Relaxed surfaces of Y5LaSb2W4O24 (P2)

Miller indices refer to the conventional cell with roughly a = 7.7 Å, b = 5.4 Å, c = 11.5 Å, beta = 104.0°. A slab's termination, or an adsorbate's site, needn't be the most stable one. Unless it was free, the lattice is the bulk crystal's, which may come from another functional.

A (013) slab (4 La, 96 O, 8 Sb, 16 W and 20 Y atoms), relaxed in PBEsol with the first 60 atoms held:
144
Lattice="7.6956 0 0 -2.8305 19.5108 0 0 0 27.6377" pbc="T T F"
O 3.463 11.187 11.626
O 4.588 18.765 11.579
O 2.025 8.898 11.806
O -1.473 15.191 11.927
W 3.16 0.903 11.95
W 1.729 10.784 11.99
Y 2.433 17.706 12.031
Y 7.066 1.405 12.069
Y 0.629 14.404 12.056
O 4.233 5.072 12.19
Y 0 7.665 12.227
Y -1.415 17.421 12.227
O 4.955 0.427 12.26
Sb 1.982 4.187 12.307
W 5.966 4.587 12.436
La 3.848 7.438 12.384
Sb 5.714 10.762 12.41
W 4.535 14.335 12.567
O -0.023 9.945 12.696
O 1.625 6.173 12.844
O 4.089 16.214 12.763
O 2.74 13.875 12.902
O 0.023 3.628 12.968
O 5.697 12.818 12.957
O 3.423 2.302 13.081
O 0.777 16.489 13.163
O -0.831 19.509 13.229
O 6.07 6.556 13.401
O 1.908 11.307 13.743
O 4.273 9.366 13.895
O 0.277 14.093 14.24
O 6.985 1.214 14.304
O 5.671 4.086 14.264
O -1.357 16.905 14.417
O 2.957 18.235 14.359
O 0.711 7.835 14.474
O 4.588 14.352 14.617
O 3.463 6.774 14.663
O 2.025 4.485 14.843
W 1.729 6.371 15.028
O -1.473 10.778 14.965
W 0.33 16.002 14.988
Y 0.629 9.991 15.094
Y 2.433 13.294 15.068
Y 4.236 16.503 15.106
O 4.233 0.659 15.227
Y 0 3.253 15.265
Y -1.415 13.008 15.265
O 2.125 15.525 15.298
Sb -0.849 19.286 15.345
La 3.848 3.026 15.421
Sb 5.714 6.349 15.447
W 5.966 0.175 15.474
W 4.535 9.923 15.605
O -0.023 5.532 15.734
O 4.089 11.802 15.801
O 1.625 1.76 15.882
O 2.74 9.463 15.939
O 5.697 8.405 15.994
O 4.888 18.726 16.005
O 2.35 5.965 7.614
O 4.127 18.559 7.685
O 0.701 16.325 8.228
O 5.946 7.42 8.314
O -0.539 9.937 8.334
O 3.363 15.416 8.348
O 5.705 12.988 8.445
O 3.159 3.416 8.496
O -0.499 3.582 8.577
O 1.863 13.237 8.645
O 1.416 0.243 8.721
O 4.341 9.566 8.815
W 3.075 5.267 9.031
W 1.777 15.104 9.007
Y -0.569 5.655 9.103
Sb 1.918 8.56 9.107
Y 1.269 2.312 9.187
Y 5.266 2.721 9.224
O 4.931 5.044 9.223
Y 0.19 18.414 9.164
W 5.975 8.928 9.259
Y -0.05 12.004 9.256
Sb -1.975 14.806 9.302
La 3.858 11.867 9.362
W 4.473 18.771 9.357
O 6.87 1.145 9.727
O -1.855 17.473 9.736
O 1.691 10.488 9.817
O 2.731 18.196 9.82
O 0.284 7.78 9.909
O -0.094 14.239 9.86
O 3.101 6.959 9.996
O 3.632 1.246 10.125
O 1.604 4.723 10.097
O 5.996 11.012 10.397
O 4.343 13.876 10.733
O 1.969 15.655 10.735
O 5.736 8.412 11.074
O 1.483 1.886 11.342
O 5.738 3.12 11.338
O -0.737 5.607 11.259
O 0.299 18.431 11.269
O 0.725 12.219 11.392
O 0.615 17.382 16.133
O 0.737 12.082 16.177
O -0.655 15.02 16.357
O 6.022 2.265 16.536
O 4.027 5.099 16.799
O 1.937 6.871 16.761
O 0.265 9.68 17.173
O 3.028 13.889 17.186
O 4.432 16.113 17.255
O 2.809 19.145 17.255
O -1.483 12.511 17.483
O 3.547 2.289 17.647
O 0.819 3.462 17.64
O 4.609 9.999 17.621
O -0.689 19.484 17.803
O 6.194 6.3 17.908
Y 2.275 8.843 18.061
W 0.242 11.626 18.08
Y 4.071 12.101 18.062
W 1.593 1.855 18.206
Y 0.623 5.721 18.168
Y 4.951 18.281 18.2
Y 6.367 8.592 18.274
Sb -0.685 14.932 18.415
W 3.178 15.327 18.404
O 1.3 15.627 18.391
La 1.021 18.033 18.422
Sb 5.365 2.174 18.477
W 4.329 5.611 18.476
O 2.086 11.057 18.484
O -0.014 0.994 18.576
O 4.146 7.46 18.755
O -1.004 16.954 18.76
O 0.629 7.704 18.971
O 0.611 13.158 18.952
O 5.342 4.135 19.117
O 2.712 5.263 19.159
O -0.744 10.668 19.25
O 3.232 17.07 19.212
O 3.949 14.246 19.562
O 2.11 2.115 19.826

A (21-1) slab (4 La, 96 O, 8 Sb, 16 W and 20 Y atoms), relaxed in PBEsol with the first 58 atoms held:
144
Lattice="12.6136 0 0 6.2771 11.6022 0 0 0 28.0156" pbc="T T F"
O 11.179 8.46 11.794
O 1.93 2.793 11.976
Y 10.002 2.863 11.994
O 14.202 7.802 11.964
W 6.719 9.02 12.11
O 14.324 10.51 12.052
Y 9.896 6.537 12.197
W 12.965 9.117 12.177
Sb 3.95 3.165 12.345
O 5.499 5.123 12.304
Y 0.598 0.977 12.399
Y 6.905 0.977 12.399
O 8.444 8.488 12.452
Y 9.838 10.29 12.465
O 12.145 3.073 12.628
La 3.854 6.969 12.559
W 7.169 4.516 12.685
W 13.347 4.501 12.659
Sb 16.333 10.712 12.722
O 11.976 10.747 12.928
O 12.1 5.814 12.971
O 15.1 5.087 13.172
O 6.038 7.741 13.205
O 8.925 1.384 13.303
O 9.134 4.478 13.27
O 6.197 10.445 13.283
O 6.3 2.882 13.434
O 2.628 0.455 13.489
O 12.791 8.545 13.963
O 15.845 8.749 14.053
O 3.667 2.79 14.434
O 7.06 5.163 14.522
O 10.01 6.896 14.513
O 13.221 1.352 14.659
O 13.324 4.359 14.721
O 10.101 9.592 14.678
O 7.177 0.574 14.911
O 4.205 6.509 15.092
Y 12.277 6.579 15.111
O 16.477 11.518 15.081
W 2.717 1.134 15.226
O 10.322 2.624 15.168
W 8.963 1.231 15.293
Y 12.171 10.253 15.314
O 7.774 8.839 15.421
Y 2.873 4.693 15.515
Y 9.18 4.693 15.515
Sb 6.226 6.881 15.461
O 4.442 0.601 15.569
Y 5.836 2.404 15.582
O 14.42 6.789 15.745
La 6.129 10.685 15.676
Sb 12.331 2.826 15.839
W 9.444 8.232 15.802
W 15.622 8.217 15.776
O 7.974 2.861 16.045
O 14.375 9.53 16.087
O 4.761 8.803 16.288
O 11.292 1.321 7.721
O 3.683 5 7.651
O 5.838 2.12 8.436
O 9.159 4.927 8.435
O 5.489 7.046 8.433
O 11.879 10.989 8.408
O 11.677 6.88 8.542
O 12.046 4.218 8.606
O 15.068 8.714 8.638
O 8.528 8.936 8.754
O 3.349 1.477 8.974
W 4.616 5.451 9.04
W 10.793 5.365 9.142
Y 13.989 10.644 9.107
O 5.932 10.704 9.075
O 6.344 4.757 9.196
Sb 7.97 10.799 9.195
Y 7.688 2.916 9.292
Y 17.224 8.96 9.324
O 16.11 11.077 9.303
W 4.973 0.858 9.436
W 11.143 0.853 9.367
Y 7.669 6.742 9.354
Y 10.721 8.827 9.397
La 14.26 3.256 9.453
Sb 14.178 7.285 9.654
O 9.828 2.177 9.791
O 12.808 1.552 10.032
O 9.726 6.989 10.041
O 16.247 6.834 10.112
O 7.106 0.806 10.151
O 3.737 4.263 10.194
O 12.931 9.043 10.159
O 10.26 10.781 10.32
O 6.534 8.271 10.452
O 10.674 4.806 10.882
O 13.566 4.986 10.915
O 7.668 10.673 11.237
O 4.899 1.482 11.251
O 7.752 3.171 11.412
O 7.818 5.833 11.492
O 17.16 9.237 11.536
O 11.025 0.633 11.623
O 11.204 5.052 16.314
O 8.321 11.511 16.332
O 2.225 2.564 16.44
O 11.402 8.209 16.354
O 8.558 6.614 16.524
O 4.865 4.136 16.681
O 8.762 0.634 17.087
O 11.706 0.857 17.155
O 6.001 6.461 17.447
O 12.291 10.562 17.505
O 6.047 1.633 17.643
O 9.368 9.019 17.595
O 15.647 7.932 17.82
O 2.827 5.068 17.857
O 9.458 4.218 18.108
O 6.445 10.174 18.063
O 12.595 3.661 18.181
O 12.669 6.35 18.242
Y 8.029 2.354 18.349
Y 14.56 10.262 18.282
W 4.883 4.804 18.473
W 11.235 4.936 18.52
Y 5.188 8.283 18.521
Y 8.091 6.128 18.585
Y 11.514 8.397 18.559
La 2.123 2.678 18.748
W 5.435 0.18 18.815
O 6.684 4.315 18.832
W 11.365 0.389 18.852
O 3.791 0.968 18.905
O 10.23 6.625 18.851
Sb 14.495 6.699 19.05
Sb 8.15 9.827 19.017
O 16.697 10.365 19.091
O 13.598 8.609 19.222
O 10.072 1.503 19.324
O 7.333 8.053 19.406
O 4.163 3.569 19.537
O 4.625 6.301 19.498
O 7.073 0.456 19.631
O 11.143 10.294 19.728
O 12.817 0.838 19.764
O 11.267 4.575 20.204

A (110) slab (3 La, 72 O, 6 Sb, 12 W and 15 Y atoms), relaxed in PBEsol with the first 55 atoms held:
108
Lattice="9.3766 0 0 -2.3231 11.1807 0 0 0 30.6749" pbc="T T F"
O -0.982 6.282 12.072
O 4.635 0.798 12.195
O 3.682 6.282 12.17
O -1.298 9.647 12.256
O 0.02 0.75 12.43
O -0.257 3.938 12.637
Y 2.939 4.093 12.67
W 6.374 9.921 12.968
O 5.906 8.147 13.072
O 3.002 9.107 13.245
W 2.495 7.362 13.262
Sb 8.344 2.173 13.537
O 2.191 2.202 13.623
O 1.795 5.55 13.919
O 0.702 7.817 13.878
O 6.401 5.528 13.973
Y -0.436 5.741 14.193
O 0.365 10.994 14.17
O 5.304 10.982 14.154
La 5.257 0.118 14.417
O 6.023 2.483 14.402
O 4.148 4.202 14.664
O 3.643 7.132 14.736
O 7.189 9.541 14.83
W 5.946 4.107 15.214
Y 5.898 7.459 15.244
Sb -0.103 9.254 15.226
O 0.097 1.688 15.289
O 7.941 4.052 15.295
W 2.159 1.567 15.378
O -1.341 7.034 15.798
O 3.89 1.417 15.91
O 2.199 9.563 15.911
Y 2.92 5.464 16.087
O 1.985 3.208 16.188
O 5.334 5.646 16.422
Y 6.249 11.014 16.368
O 1.574 0.162 16.545
O 0.622 5.646 16.521
O 5.018 9.011 16.606
O 6.336 0.114 16.781
O 6.059 3.303 16.987
Y -0.122 3.457 17.02
W 3.314 9.285 17.318
O 2.845 7.511 17.422
W -0.565 6.726 17.613
O -0.058 8.471 17.596
Sb 5.283 1.537 17.887
O 8.507 1.566 17.973
O 7.018 7.181 18.228
O 3.34 4.892 18.323
O 8.111 4.915 18.269
Y 5.88 5.105 18.543
O 2.243 10.346 18.504
O 6.681 10.358 18.521
O 6.028 7.115 7.617
Y 6.122 4.996 8.598
O 5.944 9.855 8.6
W 5.512 8.175 8.98
O 5.276 3.105 9.144
O 3.703 8.291 9.171
O 4.816 6.047 9.745
O 0.252 6.226 9.717
O 5.606 0.632 9.764
O -0.298 3.16 9.955
La 7.999 0.847 10.123
Y 2.656 6.422 10.092
O 7.307 4.956 10.264
O 6.701 7.832 10.335
O 0.689 10.172 10.599
W 5.027 2.332 10.802
W -0.215 4.722 10.85
O 3.177 2.275 10.916
Sb 2.658 10.219 10.931
O 1.691 4.674 10.981
Y -0.382 8.094 10.978
O 6.818 2.107 11.468
O 1.722 7.703 11.468
O 5.323 10.189 11.487
O 5.011 3.921 11.768
Y 6.019 6.064 11.822
Y 2.262 0.49 12.119
O 2.967 1.787 18.778
O 1.164 3.555 18.841
La -0.185 10.644 18.82
O 0.574 6.533 19.089
O 4.198 8.979 19.138
O 6.444 0.979 19.466
W 2.972 3.422 19.616
Y 2.95 6.723 19.575
O 4.826 3.444 19.683
Sb 6.144 8.446 19.69
W 8.386 0.912 19.779
O 5.103 6.622 19.894
Y 0.126 4.682 20.312
O -0.692 8.897 20.436
O 0.827 0.585 20.452
O 8.457 2.53 20.548
Y 3.231 10.413 20.551
O 2.272 4.963 20.675
O 5.397 10.836 20.991
O 1.19 11.067 21.024
O 2.178 8.302 21.081
O 2.596 2.619 21.331
W 0.407 8.12 21.619
O -0.098 6.408 21.803
Sb 2.118 0.845 21.987
O 0.194 8.922 23.131

A (100) slab (4 La, 96 O, 8 Sb, 16 W and 20 Y atoms), relaxed in PBEsol:
144
Lattice="10.714 0 0 0 11.4195 0 0 0 30.6759" pbc="T T F"
O 8.702 0.63 7.828
O 7.763 6.195 7.814
O 8.865 9.05 7.806
La 7.111 10.278 7.853
O 4.079 1.236 8.012
O 7.526 3.147 8.209
Y 9.038 4.459 8.221
O 1.602 7.466 8.481
O 6.163 8.137 8.601
O 10.337 2.603 8.831
W 6.911 6.64 9.327
W 9.425 1.085 9.375
O 0.151 5.272 9.451
O 5.599 5.362 9.455
O 5.538 10.84 9.51
Sb 9.624 9.061 9.6
O 0.021 11.255 9.557
W 4.053 0.708 9.654
W 1.504 6.537 9.929
Y 6.578 3.363 10.039
O 8.248 10.526 9.994
O 8.095 4.98 10.124
O 2.652 5.059 10.093
O 2.993 10.64 10.072
Sb 4.402 8.814 10.2
Y 1.172 3.35 10.329
O 2.637 1.73 10.374
O 8.293 7.523 10.355
O 8.081 1.631 10.551
O 5.281 1.603 10.777
O 2.884 7.499 10.931
O 5.66 7.316 11.101
O 0.337 7.206 11.237
O 10.696 1.692 11.286
Y 6.802 11.332 11.515
Y 1.402 11.397 11.517
Y 4.165 5.689 11.69
Y 9.345 5.8 11.718
O 5.058 9.761 11.913
O 5.784 4.25 12.06
O 0.364 4.374 12.062
O 10.523 9.859 12.157
O 2.887 3.871 12.724
O 8.275 4.053 12.806
O 7.874 9.656 12.792
O 2.478 9.756 12.799
O 8.319 0.591 13.124
O 2.934 0.756 13.099
Sb 9.762 2.181 13.056
Y 6.385 8.029 13.114
Sb 4.207 2.377 13.245
O 2.553 6.273 13.247
O 7.906 6.468 13.226
Y 1.107 8.047 13.194
O 5.5 0.104 13.572
W 9.415 10.297 13.602
O 0.062 0.347 13.698
W 1.385 4.738 13.713
W 6.791 4.698 13.669
O 5.321 6.055 13.75
W 4.01 10.346 13.673
O 10.693 6.044 13.859
O 0.859 3.049 14.27
O 4.553 8.703 14.269
O 9.93 8.682 14.338
O 6.226 3.121 14.405
O 7.301 8.246 15.237
La 7.017 0.924 15.3
O 3.581 2.486 15.25
Y 3.676 6.617 15.339
Y 9.033 6.71 15.337
O 1.983 8.101 15.261
O 3.503 10.878 15.317
La 1.66 0.983 15.375
O 8.86 2.449 15.359
O 1.944 5.081 15.439
O 7.34 5.226 15.415
O 8.938 10.841 15.425
O 4.573 4.645 16.338
O 0.869 10.206 16.271
O 9.91 4.624 16.407
O 6.216 10.278 16.406
O 5.336 7.283 16.817
O 10.678 7.272 16.926
O 5.419 1.561 16.978
W 9.367 2.981 17.003
W 1.434 8.629 17.007
W 6.742 8.589 16.963
O 0.143 1.803 17.103
W 4.058 3.03 17.074
O 2.549 6.859 17.45
O 7.91 7.054 17.429
Sb 9.564 10.95 17.431
Y 6.464 5.28 17.482
O 8.291 1.152 17.577
O 2.962 1.316 17.551
Y 1.028 5.298 17.562
Sb 4.405 11.146 17.62
O 7.835 3.571 17.877
O 2.517 3.671 17.884
O 2.918 9.274 17.87
O 8.244 9.456 17.952
O 5.166 3.468 18.519
O 5.721 8.953 18.614
O 0.427 9.077 18.616
O 10.415 3.566 18.763
Y 3.988 7.527 18.958
Y 9.522 7.638 18.985
Y 6.759 1.93 19.159
Y 1.445 1.995 19.161
O 5.339 0.216 19.389
O 5.694 6.121 19.439
O 0.303 6.011 19.575
O 8.241 5.828 19.745
O 10.638 0.304 19.899
O 2.724 0.276 20.125
O 7.994 0.177 20.302
O 2.936 5.804 20.32
Y 6.529 9.977 20.347
Sb 9.759 4.513 20.476
O 8.35 2.687 20.604
O 2.738 8.347 20.551
O 8.009 8.268 20.583
Y 1.221 9.964 20.637
O 2.891 2.801 20.682
W 6.861 6.79 20.747
W 9.41 1.199 21.021
O 5.378 2.072 21.119
Sb 4.267 4.266 21.076
O 0.181 2.487 21.166
O 0.242 7.965 21.221
O 5.508 8.055 21.225
W 4.068 0.823 21.301
W 1.554 6.687 21.349
O 4.98 10.724 21.845
O 0.806 5.19 22.075
O 6.959 5.861 22.195
Y 3.681 8.868 22.455
O 2.169 10.18 22.467
O 9.436 0.671 22.664
O 3.345 1.277 22.848
La 1.754 3.049 22.823
O 3.508 4.277 22.869
O 2.406 7.132 22.862
